Relaxed structures from a DFT study of interstitial H in amorphous In-Ga-Zn oxide (In:Ga:Zn = 1:3:6)

They can include metastable forms and reference structures, such as a clean host or a free molecule. Learned potentials proposed many of the starting structures, and made any amorphous part.

A periodic cell (Ga21HIn7O84Zn42, charge +1), relaxed in HSE06:
155
Lattice="12.533 0 0 0 12.533 0 0 0 12.533" pbc="T T T"
Zn 12.175 8.675 0.059
Zn 10.74 2.539 0.155
Ga 12.228 5.53 0.194
Ga 5.705 9.801 0.161
Zn 8.127 0.618 0.335
O 1.471 5.08 0.264
Zn 9.819 10.369 0.335
Zn 2.74 11.103 0.531
In 8.334 4.479 0.557
O 6.26 4.85 0.672
O 3.745 7.487 0.808
O 8.22 9.449 0.9
O 11.71 10.459 0.869
O 11.31 4.207 1.07
O 11.238 0.995 1.209
O 8.436 2.476 1.184
O 11.938 7.082 1.214
Zn 4.788 1.055 1.437
Zn 2.603 6.051 1.394
O 1.938 9.748 1.641
O 6.657 0.308 1.661
O 3.154 0.047 1.758
O 5.14 10.042 1.875
O 8.798 5.66 2.246
Zn 5.468 4.268 2.308
Zn 10.343 6.732 2.278
Zn 0.281 10.387 2.462
In 3.497 8.786 2.553
Zn 7.28 1.901 2.663
O 5.13 2.444 2.747
Zn 8.1 8.906 2.711
O 3.948 5.332 2.772
Zn 11.998 4.099 2.886
Zn 6.031 11.459 2.882
Ga 11.432 0.792 2.976
O 2.046 6.982 3.108
Zn 0.238 7.41 3.066
O 9.956 8.448 3.1
O 0.371 12.233 3.14
Ga 2.21 12.409 3.332
O 9.814 0.267 3.682
O 11.587 5.914 3.674
O 1.234 4.031 3.752
O 7.512 10.493 3.836
O 11.431 2.439 3.877
Ga 2.466 5.326 3.928
Ga 8.079 5.892 3.94
O 7.307 7.585 3.935
O 6.493 4.952 3.978
O 0.011 9.169 3.959
Zn 5.247 6.457 4.087
O 4.533 8.267 4.23
O 5.098 0.157 4.321
O 2.481 1.426 4.299
Ga 4.269 1.845 4.284
O 2.6 10.941 4.401
O 7.679 2.196 4.48
Ga 8.965 11.443 4.496
Ga 10.805 8.912 4.606
Zn 9.577 2.093 4.66
Zn 0.844 2.456 4.807
Zn 6.544 3.461 5.347
In 6.441 8.983 5.308
Zn 1.3 9.845 5.341
O 9.276 5.413 5.371
Ga 11.13 5.874 5.444
O 3.241 5.644 5.538
O 10.097 10.352 5.469
O 4.657 3.04 5.621
Zn 6.409 0.035 5.721
Zn 3.876 11.549 5.687
O 11.146 7.652 5.905
Zn 3.65 7.577 5.984
O 8.285 12.155 6.047
O 5.543 10.71 6.163
O 0.051 1.325 6.301
O 5.593 7.229 6.281
O 2.171 8.55 6.494
O 9.524 2.682 6.627
Ga 3.612 4.182 6.636
O 11.91 4.703 6.554
O 7.101 4.525 6.894
O 7.813 9.332 6.905
O 0.232 10.505 6.938
Ga 8.921 4.431 6.971
O 3.498 0.367 7.066
Zn 11.449 2.8 7.079
O 2.067 3.351 7.109
Zn 1.906 1.413 7.276
Zn 11.674 8.766 7.341
Ga 9.248 10.689 7.276
Ga 12.188 12.241 7.285
O 6.384 1.126 7.372
Ga 6.069 5.938 7.449
In 8.476 0.947 7.66
O 10.427 12.198 7.792
Zn 6.449 10.541 7.892
Zn 0.789 4.579 7.982
O 4.487 5.152 7.953
Zn 1.663 9.228 8.14
Ga 4.782 0.961 8.207
O 10.07 9.305 8.306
Zn 8.361 8.284 8.429
O 0.773 0.44 8.645
O 8.004 11.499 8.636
O 9.348 5.037 8.685
O 11.995 3.382 8.872
O 7.022 6.725 8.874
O 0.045 8.258 8.991
O 5.214 9.584 8.956
O 4.327 2.467 9.187
O 9.282 1.667 9.352
O 1.659 5.623 9.44
H 3.4 2.453 9.529
Zn 3.632 5.831 9.514
O 2.357 10.281 9.496
O 4.735 12.308 9.703
Ga 7.942 5.413 9.846
Zn 0.306 1.987 9.877
Ga 4.078 10.562 9.928
Zn 10.392 0.179 10.023
Zn 10.755 4.366 9.981
Zn 5.965 8.204 10.027
Zn 11.085 9.459 9.971
Zn 1.07 11.567 9.961
O 7 3.86 10.115
Ga 0.509 6.907 10.159
O 7.872 9.01 10.16
O 11.728 11.232 10.421
Ga 8.255 2.56 10.515
O 4.241 7.332 10.515
Zn 8.014 10.957 10.521
O 2.018 2.542 10.574
Zn 5.25 3.25 10.793
O 11.769 5.776 10.944
Ga 5.676 0.265 11.222
O 11.55 1.405 11.168
Zn 2.175 4.305 11.22
O 4.107 4.73 11.213
O 7.118 1.359 11.26
O 9.521 3.573 11.426
O 8.34 6.038 11.531
O 1.107 7.958 11.54
O 10.411 8.768 11.643
Zn 2.656 1.214 11.733
Zn 2.954 8.348 11.687
O 6.42 11.2 11.711
O 3.965 10.108 11.779
O 9.271 11.929 11.776
O 1.587 12.182 11.84
In 8.438 8.044 11.911
O 4.528 1.461 12.056
O 6.255 8.112 12.131
In 5.135 6.309 12.266
In 12.047 12.258 12.338

A periodic cell (Ga21HIn7O84Zn42, charge +1), relaxed in r2SCAN:
155
Lattice="12.533 0 0 0 12.533 0 0 0 12.533" pbc="T T T"
Zn 12.136 8.625 0.019
Ga 5.668 9.866 0.12
Ga 12.452 5.493 0.214
Zn 7.888 0.066 0.32
O 1.712 5.144 0.4
In 8.318 4.63 0.524
Zn 2.598 10.998 0.464
O 6.262 4.946 0.79
O 3.823 7.503 0.897
O 11.614 10.335 0.896
O 11.505 4.136 1.045
O 8.204 9.463 1.034
O 11.331 1.04 1.098
O 12.051 7.039 1.227
Zn 9.717 10.605 1.263
Zn 4.719 0.924 1.45
O 8.407 2.739 1.565
Zn 2.758 6.076 1.638
O 1.892 9.625 1.604
O 2.936 0.064 1.663
O 6.646 0.26 1.75
O 5.068 10.109 1.833
H 9.273 2.721 2.002
O 8.866 5.698 2.248
Zn 10.431 6.737 2.243
Zn 5.484 4.229 2.365
Zn 0.26 10.343 2.418
O 5.105 2.377 2.718
Zn 8.001 8.71 2.748
In 3.49 8.874 2.654
Ga 11.285 0.639 2.846
Zn 7.115 1.827 2.777
Zn 12.051 3.961 2.915
Zn 6.005 11.372 2.934
O 9.811 11.957 2.894
O 4.001 5.265 3.014
Zn 0.326 7.333 3.054
O 9.937 8.441 3.073
O 0.26 12.154 3.22
Ga 2.093 12.397 3.301
O 2.115 6.928 3.353
O 11.621 5.83 3.632
O 11.025 2.312 3.652
O 1.225 3.959 3.877
Ga 8.124 5.801 3.941
O 0.045 9.104 3.923
O 7.423 10.342 3.869
O 6.561 4.834 4.012
O 7.274 7.46 4.003
Zn 5.333 6.429 4.128
Ga 2.495 5.238 4.17
O 2.642 10.853 4.246
O 5.107 0.098 4.28
O 2.504 1.359 4.287
Ga 4.278 1.787 4.295
O 4.565 8.253 4.273
Ga 8.965 11.277 4.357
O 7.657 2.1 4.568
Ga 10.845 8.866 4.569
Zn 9.498 2.407 4.716
Zn 1.156 2.53 5.146
Zn 1.331 9.805 5.282
Zn 6.541 3.418 5.447
O 9.318 5.318 5.352
Ga 11.168 5.83 5.4
In 6.395 8.963 5.36
O 10.125 10.306 5.43
O 4.662 2.991 5.619
Zn 3.855 11.468 5.618
Zn 6.477 12.486 5.63
O 3.199 5.476 5.838
O 11.17 7.605 5.88
O 8.396 12.174 5.872
Zn 3.603 7.426 6.011
O 0.01 1.324 6.227
O 5.542 10.732 6.191
O 5.573 7.166 6.29
O 11.885 4.64 6.528
O 2.232 8.576 6.466
O 9.54 2.724 6.672
O 7.801 9.361 6.903
O 0.269 10.512 6.852
O 3.465 0.244 6.992
O 1.958 3.244 6.967
Ga 3.707 3.915 6.953
O 7.139 4.526 6.957
Ga 8.973 4.474 7.042
Zn 11.487 2.741 7.112
O 6.417 1.109 7.219
Ga 9.28 10.699 7.193
Ga 12.258 12.251 7.175
Zn 11.712 8.764 7.291
Zn 2.009 1.374 7.511
Ga 6.111 5.961 7.501
In 8.474 0.975 7.564
O 10.467 12.263 7.66
Zn 0.789 4.631 7.881
Zn 6.476 10.596 7.927
Ga 4.792 0.954 8.039
Zn 1.689 9.234 8.114
O 4.602 5.132 8.174
O 10.09 9.316 8.214
Zn 8.395 8.321 8.424
O 4.158 2.602 8.508
O 8.08 11.54 8.592
O 0.734 0.465 8.667
O 9.458 5.109 8.723
O 12.069 3.369 8.875
O 7.09 6.782 8.883
O 0.055 8.324 8.961
O 5.24 9.613 8.965
O 1.635 5.849 9.098
O 9.195 1.691 9.32
O 2.366 10.393 9.394
Zn 10.545 0.288 9.63
Zn 3.465 6.013 9.552
O 4.851 12.367 9.579
Zn 5.159 3.71 9.699
Ga 8.023 5.466 9.858
Zn 11.04 9.401 9.932
Ga 4.076 10.635 9.873
Zn 0.402 2.045 9.969
O 7.063 3.892 10.02
Zn 10.831 4.349 10.006
Zn 0.999 11.54 9.979
Ga 0.508 6.931 10.104
Zn 6.017 8.273 10.063
O 7.931 9.101 10.146
O 11.6 11.214 10.229
Zn 8.202 11.008 10.517
Ga 8.226 2.531 10.585
O 4.264 7.401 10.563
O 11.448 1.359 11.011
O 11.946 5.659 10.962
O 4.21 4.749 11.059
Ga 5.642 0.353 11.172
O 1.661 2.486 11.299
O 7.168 1.34 11.45
O 9.487 3.58 11.504
O 8.275 6.141 11.542
O 1.13 7.948 11.511
O 10.542 8.408 11.461
Zn 2.571 4.033 11.64
O 3.956 10.154 11.731
O 6.493 11.284 11.732
Zn 2.955 8.337 11.792
In 8.545 8.202 11.933
O 1.315 11.983 11.877
O 9.355 11.716 12.027
O 4.34 1.146 12.127
O 6.308 8.198 12.121
Zn 2.41 1.02 12.188
In 5.191 6.346 12.246
In 11.667 12.098 12.198
Zn 11.044 2.583 12.495

A periodic cell (Ga21HIn7O84Zn42, charge +1), relaxed in HSE06:
155
Lattice="12.533 0 0 0 12.533 0 0 0 12.533" pbc="T T T"
Zn 12.115 8.607 0.021
Ga 5.649 9.865 0.103
Ga 12.45 5.487 0.218
Zn 7.878 0.074 0.304
O 1.707 5.146 0.399
In 8.292 4.642 0.518
Zn 2.596 11.01 0.48
O 6.247 4.964 0.771
O 3.82 7.495 0.885
O 11.628 10.336 0.89
O 11.524 4.123 1.046
O 8.244 9.417 1.033
O 11.287 1.016 1.092
O 12.049 7.025 1.234
Zn 9.726 10.601 1.239
Zn 4.721 0.929 1.457
O 8.391 2.764 1.563
Zn 2.751 6.076 1.638
O 1.92 9.634 1.631
O 2.938 0.073 1.674
O 6.648 0.255 1.749
O 5.078 10.1 1.822
H 9.248 2.755 2.006
O 8.857 5.689 2.242
Zn 10.437 6.708 2.26
Zn 5.479 4.239 2.355
Zn 0.269 10.345 2.421
In 3.517 8.854 2.627
O 5.111 2.386 2.717
Ga 11.274 0.626 2.84
Zn 7.112 1.827 2.773
Zn 8.019 8.704 2.759
Zn 12.053 3.943 2.922
Zn 6.017 11.361 2.928
O 9.819 11.931 2.906
O 3.998 5.266 3.007
Zn 0.322 7.329 3.069
O 9.935 8.394 3.111
O 0.266 12.169 3.194
O 2.109 6.911 3.349
Ga 2.093 12.411 3.309
O 11.013 2.291 3.647
O 11.625 5.816 3.646
O 1.231 3.954 3.879
Ga 8.123 5.806 3.937
O 0.039 9.104 3.925
O 7.429 10.334 3.873
O 6.565 4.838 3.997
O 7.267 7.455 4.008
Zn 5.332 6.426 4.134
Ga 2.498 5.231 4.163
O 5.122 0.104 4.275
O 2.521 1.372 4.283
Ga 4.293 1.788 4.293
O 4.56 8.253 4.259
O 2.622 10.891 4.277
Ga 8.97 11.262 4.365
O 7.658 2.102 4.562
Ga 10.849 8.857 4.582
Zn 9.499 2.389 4.733
Zn 1.179 2.531 5.156
Zn 1.328 9.813 5.286
Zn 6.547 3.43 5.429
O 9.314 5.325 5.354
Ga 11.163 5.828 5.407
In 6.395 8.955 5.356
O 10.121 10.292 5.438
O 4.673 2.988 5.618
Zn 3.865 11.483 5.622
Zn 6.486 12.483 5.633
O 3.21 5.47 5.822
O 11.185 7.598 5.886
O 8.41 12.176 5.869
Zn 3.587 7.427 5.995
O 0.021 1.325 6.241
O 5.551 10.722 6.173
O 5.566 7.173 6.283
O 11.881 4.643 6.534
O 2.235 8.588 6.471
O 9.535 2.723 6.683
Ga 3.719 3.911 6.947
O 7.139 4.542 6.942
O 7.8 9.354 6.894
O 0.261 10.518 6.859
O 3.476 0.254 7.003
O 1.972 3.246 6.976
Ga 8.967 4.473 7.038
Zn 11.488 2.747 7.119
O 6.431 1.078 7.238
Ga 9.283 10.695 7.196
Ga 12.257 12.255 7.185
Zn 11.707 8.76 7.3
Zn 2.01 1.369 7.515
Ga 6.107 5.969 7.489
In 8.479 0.957 7.572
O 10.469 12.265 7.663
Zn 0.791 4.627 7.886
Zn 6.478 10.589 7.909
Ga 4.801 0.961 8.043
Zn 1.68 9.25 8.115
O 4.603 5.14 8.161
O 10.087 9.316 8.217
Zn 8.392 8.325 8.42
O 4.183 2.611 8.497
O 8.089 11.527 8.586
O 0.729 0.469 8.671
O 9.445 5.109 8.718
O 12.066 3.376 8.884
O 7.085 6.778 8.874
O 0.058 8.323 8.964
O 5.247 9.637 8.978
O 1.63 5.857 9.105
O 9.179 1.674 9.325
O 2.371 10.413 9.386
Zn 3.467 6.012 9.543
Zn 10.552 0.29 9.636
O 4.841 12.382 9.589
Zn 5.158 3.726 9.7
Ga 8.014 5.466 9.851
Zn 11.047 9.403 9.932
Ga 4.073 10.652 9.872
Zn 0.395 2.052 9.982
O 7.066 3.891 10.01
Zn 10.827 4.372 9.999
Zn 1.003 11.552 9.991
Ga 0.508 6.935 10.11
Zn 6.012 8.277 10.055
O 7.929 9.089 10.148
O 11.604 11.216 10.243
Zn 8.182 10.997 10.518
Ga 8.223 2.534 10.58
O 4.262 7.403 10.557
O 11.448 1.357 11.021
O 11.948 5.666 10.968
O 4.209 4.764 11.055
Ga 5.637 0.357 11.175
O 1.701 2.483 11.265
O 7.162 1.342 11.437
O 9.467 3.583 11.511
O 8.267 6.142 11.534
O 1.125 7.954 11.51
O 10.531 8.406 11.453
Zn 2.569 4.043 11.646
O 3.944 10.161 11.727
O 6.479 11.285 11.729
Zn 2.953 8.338 11.779
In 8.543 8.194 11.921
O 1.314 11.993 11.889
O 9.346 11.706 12.027
O 4.345 1.142 12.137
O 6.298 8.203 12.114
Zn 2.414 1.028 12.192
In 5.184 6.359 12.234
In 11.673 12.096 12.198
Zn 11.013 2.573 12.51

A periodic cell (Ga21HIn7O84Zn42, charge -1), relaxed in r2SCAN:
155
Lattice="12.533 0 0 0 12.533 0 0 0 12.533" pbc="T T T"
Zn 10.766 2.57 0.149
Zn 12.193 8.676 0.053
Ga 5.623 9.82 0.104
Ga 12.352 5.522 0.225
Zn 8.15 0.588 0.382
O 1.624 5.205 0.399
Zn 9.799 10.281 0.471
Zn 2.645 11.053 0.498
In 8.265 4.476 0.572
O 6.226 4.972 0.793
O 3.786 7.545 0.879
O 11.69 10.429 0.891
O 8.251 9.318 0.984
O 11.435 4.182 1.073
O 11.35 1.071 1.228
O 8.384 2.478 1.226
O 11.99 7.09 1.23
Zn 4.813 0.923 1.46
Zn 2.701 6.141 1.618
O 1.883 9.658 1.593
O 3.054 0.043 1.706
O 6.704 0.261 1.707
O 5.107 10.089 1.84
O 8.836 5.649 2.25
Zn 10.384 6.724 2.27
Zn 5.453 4.24 2.366
Zn 0.266 10.376 2.459
Zn 7.252 1.886 2.692
O 5.122 2.395 2.726
In 3.478 8.93 2.691
Zn 8.145 8.814 2.79
Zn 12.087 4.032 2.901
Zn 6.087 11.395 2.888
Ga 11.465 0.818 3.004
O 3.991 5.34 2.956
Zn 0.288 7.387 3.079
O 9.994 8.374 3.232
O 0.346 12.182 3.233
O 2.098 7.006 3.331
Ga 2.187 12.391 3.32
O 9.795 0.258 3.595
O 11.633 5.86 3.625
O 1.29 4.038 3.836
O 11.371 2.466 3.88
Ga 8.102 5.845 3.94
O 7.542 10.439 3.857
O 6.524 4.901 4.005
O 7.299 7.528 3.991
O 0.062 9.156 3.961
Zn 5.314 6.481 4.125
Ga 2.526 5.321 4.155
O 2.709 10.81 4.215
O 5.111 0.089 4.284
O 2.503 1.385 4.29
Ga 4.29 1.789 4.285
O 4.583 8.293 4.295
O 7.653 2.132 4.52
Ga 9.008 11.427 4.458
Zn 9.564 2.123 4.602
Ga 10.903 8.91 4.71
Zn 1.051 2.568 5.048
Zn 1.348 9.854 5.323
Zn 6.545 3.432 5.385
O 9.277 5.376 5.365
Ga 11.13 5.81 5.369
In 6.47 8.973 5.386
O 10.154 10.382 5.458
O 4.664 3.008 5.601
Zn 3.873 11.429 5.641
Zn 6.441 12.516 5.671
O 3.273 5.547 5.798
O 11.275 7.566 5.905
O 8.328 12.138 6.026
Zn 3.631 7.52 6.065
O 5.577 10.715 6.202
O 0.061 1.384 6.29
O 5.595 7.203 6.325
O 2.243 8.63 6.518
O 9.516 2.675 6.582
O 11.814 4.671 6.568
O 0.46 10.726 6.839
O 1.94 3.312 6.904
Ga 3.688 3.938 6.903
O 7.098 4.517 6.928
O 3.445 0.238 6.971
Ga 8.936 4.411 6.99
O 7.856 9.354 6.962
Zn 11.426 2.75 7.11
Ga 9.315 10.785 7.248
Ga 12.276 12.325 7.238
O 6.376 1.116 7.279
Zn 1.992 1.424 7.44
Ga 6.076 5.942 7.507
In 8.449 1.012 7.613
Zn 10.959 7.85 7.745
O 10.489 12.367 7.726
Zn 0.758 4.604 7.884
Zn 1.307 9.301 8.032
Zn 6.518 10.57 7.957
Ga 4.739 0.928 8.071
O 4.551 5.111 8.154
H 9.591 7.004 8.22
O 10.192 9.571 8.294
Zn 8.52 8.274 8.443
O 4.078 2.578 8.496
O 0.786 0.542 8.723
O 8.059 11.582 8.656
O 9.321 4.804 8.761
O 12.042 3.375 8.877
O 5.215 9.61 8.937
O 6.919 6.684 8.991
O 12.407 8.197 8.982
O 1.598 5.782 9.163
O 9.256 1.758 9.308
O 2.265 10.243 9.421
Zn 3.448 6.032 9.511
O 4.719 12.335 9.609
Zn 5.057 3.666 9.711
Zn 10.514 0.307 9.753
Ga 3.987 10.566 9.829
Ga 7.941 5.388 9.851
Zn 0.354 2.066 9.997
Zn 10.769 4.264 10.038
Zn 5.976 8.236 10.001
Zn 11.069 9.536 9.987
Zn 1.072 11.591 9.965
O 6.945 3.839 10.073
Ga 0.479 6.884 10.134
O 7.915 9.062 10.115
O 11.689 11.309 10.344
Ga 8.187 2.536 10.53
O 4.187 7.421 10.545
Zn 8.119 11.027 10.554
O 11.838 5.686 10.978
O 11.427 1.444 11.12
O 4.156 4.768 11.054
Ga 5.665 0.235 11.165
O 7.207 1.197 11.241
O 1.748 2.524 11.178
O 9.456 3.559 11.467
O 8.305 6.023 11.541
O 1.088 7.947 11.507
Zn 2.465 4.141 11.614
O 10.428 8.758 11.638
O 3.907 10.146 11.725
O 6.44 11.159 11.663
Zn 2.912 8.368 11.772
In 8.43 8.049 11.869
O 1.434 12.08 11.868
Zn 2.581 1.082 12
O 9.339 11.872 11.958
O 4.459 1.175 12.129
O 6.247 8.15 12.077
In 5.119 6.335 12.237
In 11.842 12.246 12.284

A periodic cell (Ga21HIn7O84Zn42, charge -1), relaxed in HSE06:
155
Lattice="12.533 0 0 0 12.533 0 0 0 12.533" pbc="T T T"
Zn 12.166 8.655 0.052
Ga 5.602 9.821 0.088
Zn 10.768 2.57 0.151
Ga 12.364 5.517 0.226
Zn 8.129 0.59 0.366
O 1.633 5.217 0.395
Zn 9.801 10.281 0.434
Zn 2.646 11.052 0.506
In 8.245 4.481 0.562
O 6.215 4.985 0.775
O 3.788 7.544 0.873
O 11.691 10.423 0.884
O 8.288 9.278 0.982
O 11.468 4.168 1.071
O 11.306 1.042 1.224
O 8.357 2.495 1.207
O 11.992 7.075 1.236
Zn 4.82 0.939 1.459
Zn 2.699 6.15 1.623
O 1.905 9.668 1.62
O 3.044 0.067 1.698
O 6.701 0.26 1.709
O 5.104 10.093 1.826
O 8.832 5.637 2.241
Zn 10.393 6.695 2.281
Zn 5.446 4.252 2.356
Zn 0.268 10.376 2.457
Zn 7.255 1.887 2.687
O 5.124 2.406 2.724
In 3.499 8.922 2.675
Zn 8.163 8.809 2.796
Zn 12.097 4.018 2.907
Zn 6.102 11.386 2.882
Ga 11.457 0.81 2.996
O 3.989 5.346 2.954
Zn 0.283 7.383 3.097
O 0.352 12.193 3.204
O 2.092 6.993 3.334
O 9.989 8.328 3.263
Ga 2.187 12.401 3.316
O 9.807 0.242 3.615
O 11.64 5.845 3.638
O 1.304 4.03 3.837
O 11.374 2.45 3.87
Ga 8.105 5.846 3.932
O 7.555 10.436 3.852
O 6.53 4.905 3.989
O 7.295 7.524 3.993
O 0.048 9.158 3.962
Zn 5.318 6.479 4.127
Ga 2.53 5.315 4.151
O 2.7 10.839 4.228
O 5.126 0.1 4.282
O 2.518 1.39 4.283
Ga 4.301 1.791 4.282
O 4.581 8.294 4.279
O 7.665 2.143 4.51
Ga 9.011 11.418 4.47
Zn 9.573 2.106 4.619
Ga 10.899 8.897 4.72
Zn 1.07 2.564 5.056
Zn 1.34 9.869 5.322
Zn 6.551 3.443 5.367
O 9.276 5.371 5.362
Ga 11.125 5.803 5.375
In 6.472 8.961 5.383
O 10.146 10.365 5.463
O 4.674 3.006 5.599
Zn 3.882 11.446 5.638
Zn 6.446 12.512 5.677
O 3.279 5.543 5.787
O 11.276 7.554 5.909
Zn 3.615 7.519 6.044
O 8.336 12.137 6.031
O 5.583 10.704 6.179
O 0.065 1.391 6.306
O 5.588 7.207 6.316
O 2.241 8.641 6.51
O 9.513 2.671 6.597
O 11.814 4.672 6.574
O 0.458 10.745 6.842
O 1.955 3.313 6.914
Ga 3.699 3.935 6.899
O 7.099 4.532 6.912
O 3.457 0.249 6.976
Ga 8.93 4.407 6.987
O 7.851 9.346 6.95
Zn 11.427 2.758 7.127
O 6.388 1.096 7.292
Ga 9.315 10.781 7.252
Ga 12.274 12.336 7.253
Zn 1.995 1.421 7.448
Ga 6.074 5.948 7.496
In 8.453 0.996 7.622
Zn 10.967 7.851 7.746
O 10.49 12.361 7.736
Zn 0.764 4.601 7.89
Zn 6.517 10.559 7.936
Zn 1.316 9.318 8.027
Ga 4.747 0.937 8.073
O 4.551 5.117 8.143
H 9.591 6.993 8.228
O 10.182 9.562 8.294
Zn 8.517 8.279 8.44
O 4.1 2.586 8.492
O 8.06 11.569 8.646
O 0.785 0.552 8.733
O 9.317 4.811 8.754
O 12.049 3.381 8.894
O 5.217 9.626 8.947
O 6.914 6.678 8.982
O 12.413 8.201 8.982
O 1.595 5.8 9.159
O 9.238 1.742 9.314
O 2.27 10.27 9.411
Zn 3.448 6.026 9.508
O 4.718 12.345 9.609
Zn 5.064 3.681 9.713
Zn 10.505 0.301 9.774
Ga 7.939 5.392 9.844
Ga 3.987 10.582 9.826
Zn 0.358 2.071 10.022
Zn 10.766 4.284 10.036
Zn 5.971 8.236 9.993
Zn 11.081 9.539 9.977
Zn 1.074 11.605 9.981
O 6.953 3.844 10.063
Ga 0.479 6.892 10.135
O 7.907 9.05 10.119
O 11.693 11.307 10.361
Ga 8.186 2.54 10.531
O 4.189 7.415 10.544
Zn 8.087 11.016 10.547
O 11.847 5.694 10.983
O 11.429 1.433 11.131
O 4.156 4.777 11.054
Ga 5.651 0.247 11.166
O 7.186 1.213 11.235
O 1.738 2.523 11.226
O 9.449 3.564 11.467
O 8.3 6.027 11.534
O 1.083 7.958 11.503
Zn 2.481 4.132 11.634
O 10.419 8.749 11.619
O 3.895 10.146 11.718
O 6.416 11.167 11.662
Zn 2.911 8.362 11.761
In 8.426 8.044 11.861
O 9.312 11.864 11.937
O 1.427 12.08 11.887
Zn 2.558 1.093 12.08
O 4.449 1.174 12.133
O 6.24 8.156 12.076
In 5.117 6.348 12.23
In 11.852 12.241 12.291

A periodic cell (Ga21HIn7O84Zn42, charge -1), relaxed in r2SCAN:
155
Lattice="12.533 0 0 0 12.533 0 0 0 12.533" pbc="T T T"
Zn 12.099 8.606 0
Zn 10.822 2.564 0.121
Ga 5.668 9.829 0.145
Ga 12.457 5.499 0.168
Zn 8.155 0.658 0.42
O 1.718 5.154 0.386
In 8.241 4.464 0.547
Zn 2.599 11.006 0.49
O 6.204 4.94 0.802
O 11.581 10.31 0.849
O 3.795 7.53 0.893
O 11.524 4.163 1.029
O 8.151 9.329 1.003
Zn 9.608 10.565 1.112
O 11.194 1.013 1.238
O 8.357 2.496 1.239
O 12.034 7.023 1.217
Zn 4.819 0.936 1.477
Zn 2.733 6.105 1.64
O 1.869 9.65 1.629
O 3.007 0.067 1.67
O 6.707 0.282 1.758
O 5.083 10.1 1.858
Zn 10.435 6.565 2.217
O 8.85 5.556 2.251
Zn 5.479 4.236 2.413
Zn 0.204 10.377 2.385
In 3.474 8.898 2.679
H 9.676 10.881 2.749
Zn 7.263 1.91 2.751
O 5.103 2.396 2.752
Zn 8.056 8.791 2.808
Zn 12.189 4.068 2.86
Zn 6.067 11.398 2.91
Ga 11.46 0.863 3.019
O 4.04 5.375 2.996
Zn 0.311 7.38 3.043
O 9.858 8.139 3.213
O 0.321 12.18 3.16
O 2.12 7.014 3.343
Ga 2.15 12.39 3.3
O 11.69 5.852 3.655
O 1.385 4.037 3.797
O 9.921 0.44 3.928
O 11.545 2.524 3.894
Ga 8.135 5.845 3.936
O 12.514 9.147 3.898
O 7.438 10.401 3.922
O 6.557 4.89 4.028
O 7.233 7.488 3.994
Zn 5.369 6.511 4.099
Ga 2.567 5.333 4.185
O 5.073 0.091 4.301
O 2.477 1.37 4.295
Ga 4.263 1.799 4.308
O 4.556 8.308 4.312
O 2.638 10.836 4.255
Ga 9.069 11.395 4.32
O 7.706 2.205 4.552
Ga 10.794 8.833 4.577
Zn 9.64 2.209 4.693
Zn 0.98 2.553 4.977
Zn 1.29 9.798 5.263
Zn 6.551 3.445 5.421
O 9.317 5.411 5.374
Ga 11.176 5.841 5.406
In 6.406 9.013 5.374
O 10.096 10.278 5.434
O 4.665 3.018 5.617
Zn 3.83 11.467 5.644
Zn 6.439 12.445 5.651
O 3.236 5.543 5.86
O 11.248 7.612 5.895
Zn 3.642 7.492 6.049
O 8.315 12.06 5.974
O 0.065 1.299 6.297
O 5.591 7.224 6.339
O 5.496 10.724 6.256
O 2.231 8.614 6.471
O 9.56 2.712 6.641
O 11.85 4.648 6.56
O 1.938 3.282 6.916
Ga 3.69 3.925 6.937
O 0.272 10.514 6.87
O 3.404 0.245 7.009
O 7.149 4.538 6.955
Ga 8.99 4.462 7.001
O 7.766 9.349 6.959
Zn 11.482 2.73 7.123
Ga 9.224 10.694 7.188
Ga 12.236 12.237 7.229
O 6.372 1.081 7.251
Zn 11.691 8.792 7.306
Zn 1.914 1.393 7.414
In 8.451 0.956 7.546
Ga 6.123 5.97 7.5
O 10.452 12.236 7.688
Zn 0.787 4.611 7.876
Zn 6.464 10.619 7.986
Ga 4.733 0.948 8.059
Zn 1.672 9.29 8.109
O 4.611 5.134 8.168
O 10.069 9.325 8.226
O 4.125 2.613 8.498
Zn 8.377 8.332 8.476
O 0.712 0.46 8.718
O 9.452 5.088 8.707
O 8.063 11.546 8.674
O 12.089 3.341 8.893
O 7.083 6.775 8.915
O 0.042 8.363 8.977
O 5.202 9.615 8.985
O 1.621 5.868 9.069
O 9.257 1.732 9.244
Zn 3.453 6.006 9.528
O 2.334 10.385 9.454
O 4.783 12.376 9.614
Zn 10.532 0.292 9.664
Zn 5.148 3.702 9.675
Ga 8.028 5.44 9.855
Ga 4.054 10.637 9.916
Zn 0.363 2.02 10.043
O 7.047 3.875 9.981
Zn 10.825 4.313 9.999
Zn 10.994 9.43 9.95
Zn 0.977 11.555 10.039
Ga 0.495 6.945 10.077
Zn 5.988 8.273 10.069
O 7.921 9.111 10.191
O 11.571 11.23 10.298
Ga 8.238 2.535 10.493
O 4.216 7.395 10.554
Zn 8.138 11.056 10.63
O 11.945 5.66 10.924
O 4.197 4.741 11.038
O 11.393 1.373 11.106
Ga 5.666 0.299 11.199
O 7.221 1.25 11.258
O 1.701 2.45 11.302
O 9.495 3.576 11.425
O 10.503 8.383 11.448
O 1.106 7.919 11.521
Zn 2.571 4.017 11.642
O 8.241 6.048 11.569
O 6.415 11.2 11.681
Zn 2.927 8.342 11.787
O 3.916 10.135 11.766
In 8.505 8.095 11.922
O 1.302 12.021 11.934
O 6.256 8.152 12.097
O 9.302 11.824 12.126
Zn 2.485 1.014 12.216
O 4.41 1.174 12.153
In 5.144 6.331 12.25
In 11.649 12.141 12.279
